Relaxed point defects in Ti2Sc3Ge3 (P63/mcm)

Each is one defect in a periodic cell, named by the atoms that it adds and removes. Nearby atoms may have rearranged, and its site needn't be the most stable one. Unless it was free, the lattice is the bulk crystal's, which may come from another functional.

One Sc vacancy (Ge18Sc17Ti12, net moment 1.5 μB), relaxed in PBEsol:
47
Lattice="3.8812 -6.7225 5.4343 -7.7625 0 5.4343 -3.8812 -6.7225 -5.4343" pbc="T T T"
Ge -8.525 -6.722 -1.454
Ge -1.539 -10.769 -1.364
Sc -2.909 -8.357 -1.367
Sc -2.909 -5.088 -1.367
Ge -1.539 -2.676 -1.364
Sc -5.793 -6.722 -1.336
Ti -7.795 -8.903 -0.003
Ti -7.795 -4.542 -0.003
Ge 0.774 -6.722 1.335
Sc -0.943 -11.799 1.358
Ge -6.228 -10.743 1.352
Ge -2.327 -9.405 1.352
Sc -4.828 -8.359 1.357
Ge -6.989 -6.722 1.362
Sc -1.99 -6.722 1.37
Sc -4.828 -5.086 1.357
Ge -2.327 -4.04 1.352
Ge -6.228 -2.702 1.352
Sc -0.943 -1.646 1.358
Ti -3.879 -11.185 2.71
Ti 0.015 -8.993 2.717
Ti -7.785 -8.903 2.724
Ti -7.785 -4.542 2.724
Ti 0.015 -4.452 2.717
Ti -3.879 -2.26 2.71
Sc -6.806 -11.809 4.085
Ge -1.545 -10.774 4.09
Ge -5.431 -9.41 4.067
Sc -2.936 -8.369 4.075
Sc -5.748 -6.722 4.074
Ge -0.788 -6.722 4.065
Sc 1.963 -6.722 4.059
Sc -2.936 -5.076 4.075
Ge -5.431 -4.035 4.067
Ge -1.545 -2.671 4.09
Sc -6.806 -1.636 4.085
Ge -8.497 -6.722 4.185
Ti -7.735 -9.015 5.446
Ti 0.004 -8.962 5.429
Ti 0.004 -4.483 5.429
Ti -7.735 -4.43 5.446
Ge -6.197 -10.838 6.807
Sc -4.834 -8.375 6.794
Sc -2.003 -6.722 6.779
Ge 0.783 -6.722 6.81
Sc -4.834 -5.07 6.794
Ge -6.197 -2.607 6.807

One Ti vacancy (Ge18Sc18Ti11), relaxed in PBEsol:
47
Lattice="3.8812 -6.7225 5.4343 -7.7625 0 5.4343 -3.8812 -6.7225 -5.4343" pbc="T T T"
Ge -1.577 -10.766 -1.381
Ge -8.549 -6.726 -1.353
Sc -5.771 -6.718 -1.361
Sc -2.936 -5.094 -1.362
Ge -1.554 -2.687 -1.369
Sc -2.911 -8.366 -1.348
Ti -3.866 -11.195 0
Ti -7.762 -8.963 0.009
Ti 0 -4.499 0
Sc -0.938 -11.783 1.348
Sc -1.973 -6.741 1.348
Ge -6.212 -10.756 1.369
Ge -2.35 -9.428 1.381
Sc -4.819 -8.355 1.362
Sc -9.761 -6.718 1.362
Ge -6.985 -6.724 1.369
Ge 0.773 -6.696 1.381
Sc -4.83 -5.088 1.361
Ge -2.337 -4.04 1.353
Ge -6.212 -2.678 1.353
Sc -0.941 -1.639 1.361
Ti 0 -8.963 2.63
Ti -3.881 -11.218 2.717
Ti -7.751 -4.475 2.717
Ti -0.012 -4.475 2.717
Ti -3.881 -2.241 2.717
Ti -7.762 -8.963 2.805
Sc -6.824 -11.783 4.086
Ge -1.55 -10.756 4.065
Ge -5.413 -9.428 4.053
Sc -2.943 -8.355 4.073
Ge -8.535 -6.696 4.053
Sc -5.79 -6.741 4.086
Ge -0.777 -6.724 4.065
Sc 1.998 -6.718 4.073
Sc -2.933 -5.088 4.073
Ge -5.426 -4.04 4.081
Ge -1.551 -2.678 4.081
Sc -6.821 -1.639 4.073
Ti -3.897 -11.195 5.434
Ti 0 -8.963 5.425
Ge -6.185 -10.766 6.816
Sc -4.851 -8.366 6.782
Sc -1.991 -6.718 6.795
Ge 0.786 -6.726 6.788
Sc -4.826 -5.094 6.796
Ge -6.209 -2.687 6.804

One Ge vacancy (Ge17Sc18Ti12), relaxed in PBEsol:
47
Lattice="3.8812 -6.7225 5.4343 -7.7625 0 5.4343 -3.8812 -6.7225 -5.4343" pbc="T T T"
Ge -1.553 -10.763 -1.355
Sc -2.94 -8.356 -1.363
Sc -5.789 -6.722 -1.408
Sc -2.94 -5.089 -1.363
Ge -1.553 -2.682 -1.355
Ge -8.534 -6.722 -1.326
Sc -1.996 -6.722 1.342
Sc -0.931 -11.811 1.352
Ge -6.209 -10.759 1.361
Ge -2.342 -9.403 1.353
Sc -4.845 -8.369 1.356
Sc -9.651 -6.722 1.36
Ge 0.778 -6.722 1.369
Sc -4.845 -5.076 1.356
Ge -2.342 -4.042 1.353
Ge -6.209 -2.686 1.361
Sc -0.931 -1.634 1.352
Ti -3.874 -11.202 2.721
Ti -7.754 -8.964 2.742
Ti 0.003 -8.979 2.713
Ti -7.754 -4.481 2.742
Ti 0.003 -4.466 2.713
Ti -3.874 -2.243 2.721
Sc -6.817 -11.813 4.085
Ge -1.548 -10.759 4.078
Ge -5.43 -9.404 4.068
Sc -2.942 -8.352 4.069
Ge -8.537 -6.722 4.054
Sc -5.788 -6.722 4.127
Ge -0.789 -6.722 4.063
Sc 1.978 -6.722 4.074
Sc -2.942 -5.093 4.069
Ge -5.43 -4.041 4.068
Ge -1.548 -2.686 4.078
Sc -6.817 -1.632 4.085
Ti -3.871 -11.195 5.409
Ti -7.752 -8.976 5.433
Ti -0.005 -8.963 5.433
Ti -7.752 -4.469 5.433
Ti -0.005 -4.482 5.433
Ti -3.871 -2.25 5.409
Ge -6.191 -10.771 6.794
Sc -4.824 -8.358 6.8
Sc -1.983 -6.722 6.806
Ge 0.794 -6.722 6.783
Sc -4.824 -5.087 6.8
Ge -6.191 -2.674 6.794
